Relaxed surfaces of FeNi4O5 (I4/m)

Miller indices refer to the conventional cell with roughly a = 6.7 Å, c = 4.2 Å. A slab's termination, or an adsorbate's site, needn't be the most stable one. Unless it was free, the lattice is the bulk crystal's, which may come from another functional.

A (310) slab with OH added as an adsorbate (8 Fe, 1 H, 32 Ni and 41 O atoms), relaxed in r2SCAN with the first 20 atoms held:
82
Lattice="8.2945 0 0 2.0499 10.533 0 0 0 20.5586" pbc="T T F"
Fe 4.141 8.449 5.838
Fe 8.289 8.45 5.842
Ni 0.008 0.046 5.907
Ni 4.157 0.047 5.908
O 2.082 0.086 5.921
O 6.228 0.088 5.929
Ni 2.074 2.138 5.909
O 4.142 2.147 5.865
Ni 6.222 2.138 5.916
O 8.29 2.147 5.866
O 2.072 4.222 5.934
Ni 4.15 4.217 5.933
O 6.221 4.222 5.937
Ni 8.297 4.216 5.936
Ni 2.074 6.296 5.91
O 4.146 6.275 5.905
Ni 6.223 6.296 5.911
O 8.293 6.274 5.912
O 2.06 8.434 5.863
O 6.211 8.434 5.865
O 2.06 6.359 7.942
O 0.012 0.003 7.965
Ni 2.086 0.014 7.964
O 4.162 0.008 7.965
Ni 6.236 0.016 7.97
O 2.073 2.143 7.987
Fe 4.145 2.113 7.982
O 6.224 2.145 7.991
Fe 8.292 2.11 7.986
Ni 2.067 4.255 7.978
O 4.138 4.269 7.994
Ni 6.214 4.251 7.989
O 8.286 4.273 7.997
Ni 4.13 6.353 7.95
O 6.207 6.367 7.99
Ni 8.291 6.357 7.958
Ni 2.067 8.458 7.959
O 4.137 8.452 7.994
Ni 6.215 8.464 7.958
O 8.288 8.452 8.001
O 2.088 0.042 10.02
O 6.234 0.041 10.03
O 2.085 4.227 10.046
O 4.101 6.347 10.05
O 6.215 8.502 10.038
Ni 0.022 0.045 10.092
Ni 4.152 0.045 10.082
Ni 2.086 2.144 10.11
O 4.162 2.138 10.109
Ni 6.235 2.14 10.119
O 8.313 2.141 10.114
Ni 4.166 4.23 10.1
O 6.225 4.216 10.062
Ni 8.293 4.24 10.091
Fe 6.223 6.325 10.085
Fe 2.072 6.366 10.088
O 8.337 6.384 10.061
O 2.064 8.497 10.064
Ni 4.138 8.474 10.068
Ni 8.286 8.497 10.074
O 6.216 2.039 12.134
O 2.077 2.221 12.141
Ni 2.073 4.277 12.132
O 4.12 4.269 12.119
O 8.345 4.28 12.076
Ni 4.156 6.339 12.137
O 6.237 6.435 12.057
O 4.137 8.387 12.103
Ni 2.082 8.46 12.13
Ni 6.192 8.477 12.1
O 8.288 8.512 12.146
O 0.095 0.048 12.151
O 4.067 0.036 12.159
Fe 6.231 0.037 12.204
Fe 2.076 0.061 12.193
Ni 4.146 2.196 12.157
Ni 8.291 2.21 12.171
Ni 8.284 6.346 12.163
O 2.062 6.389 12.171
Ni 6.238 4.247 12.384
O 6.5 4.279 14.235
H 5.682 4.294 14.738

A (310) slab with O added as an adsorbate (8 Fe, 32 Ni and 41 O atoms, net moment 1 μB), relaxed in r2SCAN with the first 20 atoms held:
81
Lattice="8.2945 0 0 2.0499 10.533 0 0 0 20.5586" pbc="T T F"
Fe 4.141 8.449 5.838
Fe 8.289 8.45 5.842
Ni 0.008 0.046 5.907
Ni 4.157 0.047 5.908
O 2.082 0.086 5.921
O 6.228 0.088 5.929
Ni 2.074 2.138 5.909
O 4.142 2.147 5.865
Ni 6.222 2.138 5.916
O 8.29 2.147 5.866
O 2.072 4.222 5.934
Ni 4.15 4.217 5.933
O 6.221 4.222 5.937
Ni 8.297 4.216 5.936
Ni 2.074 6.296 5.91
O 4.146 6.275 5.905
Ni 6.223 6.296 5.911
O 8.293 6.274 5.912
O 2.06 8.434 5.863
O 6.211 8.434 5.865
O 2.06 6.358 7.943
O 0.012 0.003 7.965
Ni 2.086 0.014 7.964
O 4.162 0.008 7.965
Ni 6.236 0.016 7.97
O 2.073 2.143 7.987
Fe 4.144 2.112 7.983
O 6.224 2.145 7.991
Fe 8.291 2.11 7.987
Ni 2.066 4.255 7.979
O 4.137 4.269 7.993
Ni 6.214 4.251 7.989
O 8.285 4.273 7.999
Ni 4.13 6.354 7.95
O 6.207 6.367 7.988
Ni 8.29 6.357 7.957
Ni 2.067 8.458 7.959
O 4.137 8.452 7.994
Ni 6.215 8.463 7.958
O 8.288 8.452 8
O 2.089 0.042 10.02
O 6.235 0.04 10.029
O 2.08 4.228 10.049
O 6.215 8.501 10.038
Ni 0.023 0.045 10.091
Ni 4.152 0.045 10.083
Ni 2.086 2.144 10.111
O 4.162 2.137 10.11
Ni 6.234 2.14 10.118
O 8.313 2.143 10.114
Ni 4.164 4.231 10.096
O 6.227 4.217 10.063
Ni 8.291 4.241 10.096
O 4.104 6.348 10.051
Fe 6.221 6.326 10.087
Fe 2.075 6.366 10.087
O 8.336 6.381 10.06
O 2.065 8.496 10.064
Ni 4.138 8.474 10.069
Ni 8.287 8.497 10.072
O 0.097 0.046 12.15
O 6.218 2.034 12.131
O 2.075 2.223 12.142
Ni 2.073 4.277 12.133
O 4.12 4.269 12.104
O 8.331 4.282 12.093
Ni 4.16 6.335 12.145
O 6.243 6.437 12.058
O 4.139 8.384 12.104
Ni 2.086 8.461 12.132
Ni 6.193 8.478 12.101
O 8.291 8.512 12.143
O 4.069 0.037 12.159
Fe 6.231 0.037 12.205
Fe 2.079 0.06 12.198
Ni 4.146 2.197 12.162
Ni 8.291 2.202 12.168
O 2.063 6.387 12.17
Ni 8.289 6.359 12.155
Ni 6.233 4.252 12.392
O 6.357 4.275 14.201

A (310) slab with O added as an adsorbate (8 Fe, 32 Ni and 41 O atoms, net moment 1 μB), relaxed in r2SCAN with the first 20 atoms held:
81
Lattice="8.2945 0 0 2.0499 10.533 0 0 0 20.5586" pbc="T T F"
Fe 4.141 8.449 5.838
Fe 8.289 8.45 5.842
Ni 0.008 0.046 5.907
Ni 4.157 0.047 5.908
O 2.082 0.086 5.921
O 6.228 0.088 5.929
Ni 2.074 2.138 5.909
O 4.142 2.147 5.865
Ni 6.222 2.138 5.916
O 8.29 2.147 5.866
O 2.072 4.222 5.934
Ni 4.15 4.217 5.933
O 6.221 4.222 5.937
Ni 8.297 4.216 5.936
Ni 2.074 6.296 5.91
O 4.146 6.275 5.905
Ni 6.223 6.296 5.911
O 8.293 6.274 5.912
O 2.06 8.434 5.863
O 6.211 8.434 5.865
O 2.06 6.359 7.943
O 0.013 0.003 7.965
Ni 2.086 0.014 7.965
O 4.162 0.007 7.965
Ni 6.236 0.016 7.971
O 2.074 2.143 7.987
Fe 4.145 2.112 7.983
O 6.223 2.143 7.99
Fe 8.292 2.11 7.987
Ni 2.065 4.255 7.979
O 4.134 4.269 7.992
Ni 6.214 4.251 7.985
O 8.288 4.272 7.998
Ni 4.13 6.354 7.95
O 6.207 6.369 7.988
Ni 8.29 6.357 7.958
Ni 2.067 8.458 7.959
O 4.137 8.452 7.994
Ni 6.215 8.463 7.959
O 8.289 8.452 8.001
O 2.09 0.043 10.021
O 6.236 0.042 10.033
O 6.225 4.217 10.045
O 4.103 6.35 10.05
O 6.215 8.501 10.04
Ni 0.023 0.044 10.091
Ni 4.153 0.045 10.084
Ni 2.088 2.145 10.111
O 4.163 2.136 10.111
Ni 6.235 2.144 10.121
O 8.313 2.143 10.112
O 2.078 4.229 10.052
Ni 4.166 4.231 10.091
Ni 8.285 4.241 10.1
Fe 6.222 6.32 10.087
Fe 2.072 6.366 10.086
O 8.334 6.381 10.059
O 2.064 8.495 10.065
Ni 4.139 8.473 10.069
Ni 8.286 8.496 10.074
O 0.1 0.048 12.149
O 6.224 2.039 12.137
O 2.079 2.231 12.141
Ni 2.073 4.277 12.132
O 4.131 4.272 12.095
O 8.316 4.277 12.1
Ni 4.156 6.337 12.142
O 6.239 6.431 12.06
O 4.137 8.385 12.104
Ni 2.083 8.46 12.131
Ni 6.192 8.474 12.103
O 8.291 8.51 12.144
O 4.071 0.033 12.162
Fe 6.225 0.039 12.207
Fe 2.082 0.057 12.197
Ni 4.153 2.205 12.167
Ni 8.298 2.192 12.163
O 2.061 6.379 12.17
Ni 8.285 6.356 12.161
Ni 6.233 4.255 12.441
O 6.234 4.276 14.21

A (310) slab with O2H added as an adsorbate (8 Fe, 1 H, 32 Ni and 42 O atoms), relaxed in r2SCAN with the first 20 atoms held:
83
Lattice="8.2945 0 0 2.0499 10.533 0 0 0 20.5586" pbc="T T F"
Fe 4.141 8.449 5.838
Fe 8.289 8.45 5.842
Ni 0.008 0.046 5.907
Ni 4.157 0.047 5.908
O 2.082 0.086 5.921
O 6.228 0.088 5.929
Ni 2.074 2.138 5.909
O 4.142 2.147 5.865
Ni 6.222 2.138 5.916
O 8.29 2.147 5.866
O 2.072 4.222 5.934
Ni 4.15 4.217 5.933
O 6.221 4.222 5.937
Ni 8.297 4.216 5.936
Ni 2.074 6.296 5.91
O 4.146 6.275 5.905
Ni 6.223 6.296 5.911
O 8.293 6.274 5.912
O 2.06 8.434 5.863
O 6.211 8.434 5.865
O 2.062 6.359 7.944
O 0.012 0.001 7.965
Ni 2.086 0.014 7.963
O 4.162 0.009 7.966
Ni 6.236 0.016 7.975
O 2.075 2.144 7.986
Fe 4.148 2.113 7.984
O 6.225 2.143 7.993
Fe 8.293 2.107 7.982
Ni 6.214 4.248 7.986
Ni 2.07 4.257 7.978
O 4.138 4.268 7.994
O 8.288 4.271 7.994
Ni 4.126 6.354 7.951
O 6.205 6.368 7.986
Ni 8.292 6.36 7.961
Ni 2.064 8.456 7.962
O 4.135 8.453 7.993
Ni 6.214 8.466 7.958
O 8.287 8.457 8.007
O 2.089 0.042 10.018
O 6.234 0.048 10.041
O 2.094 4.225 10.049
O 4.089 6.349 10.044
O 6.212 8.507 10.036
Ni 0.021 0.039 10.09
Ni 4.153 0.047 10.083
Ni 2.092 2.143 10.105
O 4.171 2.14 10.112
Ni 6.24 2.145 10.133
O 8.316 2.131 10.102
Ni 4.171 4.235 10.103
O 6.225 4.212 10.053
Ni 8.298 4.242 10.076
Fe 6.23 6.329 10.063
Fe 2.046 6.363 10.104
O 8.334 6.388 10.064
O 2.059 8.494 10.071
Ni 4.132 8.472 10.067
Ni 8.282 8.491 10.091
O 8.346 4.225 12.041
O 6.193 6.433 12.024
O 2.089 2.22 12.137
Ni 2.081 4.272 12.132
O 4.152 4.265 12.13
Ni 4.138 6.343 12.127
Ni 2.064 8.448 12.136
O 4.127 8.395 12.102
Ni 6.185 8.479 12.09
O 0.094 0.046 12.153
O 4.066 0.04 12.163
Fe 6.228 0.046 12.212
Fe 2.075 0.056 12.191
O 6.225 2.074 12.176
Ni 4.149 2.2 12.157
Ni 8.307 2.189 12.151
O 2.064 6.372 12.182
O 8.274 8.528 12.172
Ni 8.251 6.288 12.301
Ni 6.277 4.304 12.371
O 6.678 4.684 14.213
O 7.75 5.72 14.227
H 7.272 6.43 14.672

A (310) slab with O2H added as an adsorbate (8 Fe, 1 H, 32 Ni and 42 O atoms), relaxed in r2SCAN with the first 20 atoms held:
83
Lattice="8.2945 0 0 2.0499 10.533 0 0 0 20.5586" pbc="T T F"
Fe 4.141 8.449 5.838
Fe 8.289 8.45 5.842
Ni 0.008 0.046 5.907
Ni 4.157 0.047 5.908
O 2.082 0.086 5.921
O 6.228 0.088 5.929
Ni 2.074 2.138 5.909
O 4.142 2.147 5.865
Ni 6.222 2.138 5.916
O 8.29 2.147 5.866
O 2.072 4.222 5.934
Ni 4.15 4.217 5.933
O 6.221 4.222 5.937
Ni 8.297 4.216 5.936
Ni 2.074 6.296 5.91
O 4.146 6.275 5.905
Ni 6.223 6.296 5.911
O 8.293 6.274 5.912
O 2.06 8.434 5.863
O 6.211 8.434 5.865
O 2.062 6.359 7.943
O 0.012 0.001 7.965
Ni 2.086 0.014 7.963
O 4.162 0.009 7.965
Ni 6.236 0.016 7.975
O 2.075 2.144 7.986
Fe 4.148 2.113 7.983
O 6.225 2.143 7.993
Fe 8.293 2.107 7.981
Ni 6.214 4.248 7.986
Ni 2.07 4.257 7.978
O 4.138 4.268 7.993
O 8.287 4.272 7.994
Ni 4.125 6.354 7.951
O 6.205 6.368 7.985
Ni 8.293 6.36 7.96
Ni 2.065 8.456 7.962
O 4.135 8.453 7.993
Ni 6.214 8.467 7.957
O 8.287 8.457 8.007
O 2.089 0.042 10.018
O 6.235 0.048 10.042
O 2.094 4.225 10.049
O 4.087 6.349 10.044
O 6.212 8.508 10.033
Ni 0.021 0.039 10.09
Ni 4.153 0.047 10.082
Ni 2.092 2.143 10.105
O 4.171 2.14 10.111
Ni 6.24 2.145 10.133
O 8.316 2.131 10.101
Ni 4.171 4.235 10.102
O 6.225 4.212 10.054
Ni 8.298 4.243 10.075
Fe 6.23 6.329 10.059
Fe 2.046 6.363 10.104
O 8.335 6.388 10.063
O 2.059 8.494 10.07
Ni 4.132 8.472 10.066
Ni 8.283 8.49 10.091
O 8.345 4.227 12.041
O 6.194 6.432 12.017
O 2.089 2.219 12.136
Ni 8.306 2.19 12.149
Ni 2.08 4.272 12.131
O 4.151 4.266 12.131
Ni 4.14 6.343 12.128
Ni 2.065 8.448 12.135
O 4.128 8.396 12.102
Ni 6.187 8.478 12.086
O 0.092 0.046 12.152
O 4.069 0.038 12.162
Fe 6.229 0.045 12.212
Fe 2.075 0.055 12.19
O 6.224 2.076 12.176
Ni 4.15 2.2 12.156
O 2.066 6.372 12.186
O 8.275 8.521 12.172
Ni 8.25 6.295 12.302
Ni 6.274 4.306 12.366
O 6.658 4.698 14.21
O 7.761 5.702 14.223
H 7.33 6.399 14.733

A (310) slab (8 Fe, 32 Ni and 40 O atoms), relaxed in r2SCAN with the first 20 atoms held:
80
Lattice="8.2945 0 0 2.0499 10.533 0 0 0 20.5586" pbc="T T F"
Fe 4.141 8.449 5.838
Fe 8.289 8.45 5.842
Ni 0.008 0.046 5.907
Ni 4.157 0.047 5.908
O 2.082 0.086 5.921
O 6.228 0.088 5.929
Ni 2.074 2.138 5.909
O 4.142 2.147 5.865
Ni 6.222 2.138 5.916
O 8.29 2.147 5.866
O 2.072 4.222 5.934
Ni 4.15 4.217 5.933
O 6.221 4.222 5.937
Ni 8.297 4.216 5.936
Ni 2.074 6.296 5.91
O 4.146 6.275 5.905
Ni 6.223 6.296 5.911
O 8.293 6.274 5.912
O 2.06 8.434 5.863
O 6.211 8.434 5.865
O 2.058 6.35 7.934
Ni 4.128 6.356 7.947
O 0.012 -0.001 7.969
Ni 2.086 0.016 7.963
O 4.165 0.002 7.971
Ni 6.237 0.018 7.97
O 2.075 2.146 7.993
Fe 4.144 2.105 7.982
O 6.224 2.149 7.997
Fe 8.297 2.106 7.984
Ni 2.066 4.26 7.977
O 4.141 4.274 7.999
Ni 6.214 4.253 7.983
O 8.284 4.28 8.006
O 6.203 6.36 7.977
Ni 8.288 6.36 7.961
Ni 2.068 8.457 7.959
O 4.14 8.453 8
Ni 6.216 8.463 7.959
O 8.288 8.453 8.009
O 2.092 0.05 10.021
O 6.239 0.056 10.042
Ni 0.03 0.05 10.09
Ni 4.151 0.051 10.086
Ni 2.089 2.149 10.109
Ni 6.237 2.13 10.113
O 4.168 2.152 10.12
O 8.312 2.16 10.118
O 2.08 4.228 10.066
Ni 4.15 4.242 10.087
O 6.23 4.2 10.073
Ni 8.306 4.252 10.092
O 4.108 6.345 10.052
Fe 2.079 6.411 10.079
Fe 6.223 6.372 10.074
O 8.339 6.383 10.075
O 2.067 8.509 10.07
Ni 4.143 8.483 10.071
O 6.223 8.515 10.056
Ni 8.29 8.509 10.081
Ni 2.07 4.296 12.133
O 4.173 4.272 12.137
Ni 6.224 4.26 12.124
O 8.276 4.279 12.137
Ni 4.145 6.355 12.128
O 6.252 6.364 12.123
Ni 8.307 6.384 12.145
O 4.15 8.376 12.11
Ni 2.089 8.474 12.144
Ni 6.192 8.478 12.115
Fe 6.228 0.047 12.216
O 0.096 0.07 12.157
Fe 2.078 0.056 12.214
O 4.071 0.055 12.174
O 6.222 2.117 12.178
Ni 4.127 2.187 12.152
Ni 8.314 2.185 12.152
O 2.077 2.267 12.151
O 2.066 6.361 12.215
O 8.282 8.514 12.159
